Computed properties of Sr3Sc2O5Se (P4/mmm)

This crystal was derived from Sr3Sc2O5Te (P4/mmm; itself a constructed crystal) by replacing Te by Se.

r2SCAN: meta-GGA DFT (our DFT code), gave the structure
HSE06: hybrid DFT (our DFT code), at the r2SCAN geometry
PBEsol: plane-wave DFT (our DFT code), relaxed for itself

Computing times, on virtual CPUs of a shared AMD EPYC server
Method | k-points | One run
r2SCAN (our DFT code) | 6×6×2 | 28 s on 1 CPU
PBEsol (our DFT code) | 6×6×2 | 22 s on 1 CPU
r2SCAN+D3(BJ)-ATM (our DFT code) | 6×6×2 | 22 s on 1 CPU
B3PW91 (VASP) | 3×3×1 | not given
HSE06 (our DFT code) | 3×3×1 | 21 s on 1 CPU
HSE06+BSE (VASP) | 7×7×3 | not given
One run is the wall time to compute the 11-atom cell from scratch, at fixed geometry with those k-points, plus any analysis of its bands, orbitals and charges, which differs between methods. The time of a method with +BSE in its name includes its semilocal bands and screening, but not the run whose gap it borrows.

{"space_group": "P4/mmm (No. 123)", "abc_angstrom": [4.089, 4.089, 10.924], "angles": [90, 90, 90], "sites": [["O", "1c", 0.5, 0.5, 0], ["O", "4i", 0, 0.5, 0.2038], ["Sc", "2h", 0.5, 0.5, 0.1806], ["Sr", "1a", 0, 0, 0], ["Sr", "2g", 0, 0, 0.3407], ["Se", "1d", 0.5, 0.5, 0.5]]}

Sc has 5 O at 1.97 to 2.06 and 1 Se at 3.49 Å.

Band gap (eV): r2SCAN gives 3.68, HSE06 gives 4.20, PBEsol gives 3.12
Formation energy (eV/atom): r2SCAN gives −3.276, PBEsol gives −3.058
Volume per atom (Å³): r2SCAN gives 16.61, PBEsol gives 16.25
Bulk modulus (GPa): PBEsol gives 90
Harmonic-mean electron mass (m_e): PBEsol gives 0.506
Long-wavelength refractive index: r2SCAN gives 2.09, PBEsol gives 2.20

In r2SCAN the gap is nearly direct; the valence edge is mainly Se p. N12 in the program VASP disagrees on the harmonic-mean electron mass, giving 0.693 m_e. Excitons were added by the Bethe-Salpeter equation (HSE06+BSE, in VASP), on r2SCAN bands moved rigidly to the gap of HSE06. The equation's k-mesh and limited bands can put its refractive index 5% off, or 10% near the absorption edge. HSE06's gap is often 1 to 3 eV too narrow in a wide-gap crystal, and about 1 eV in a thin film, which puts the excitons too low by as much, and an index up to 15% too high. In HSE06+BSE, the mean refractive index at 589 nm is 2.23.

At 0 K, r2SCAN finds no imaginary vibration at the zone centre, though PBEsol finds a vibration that is very soft or unstable.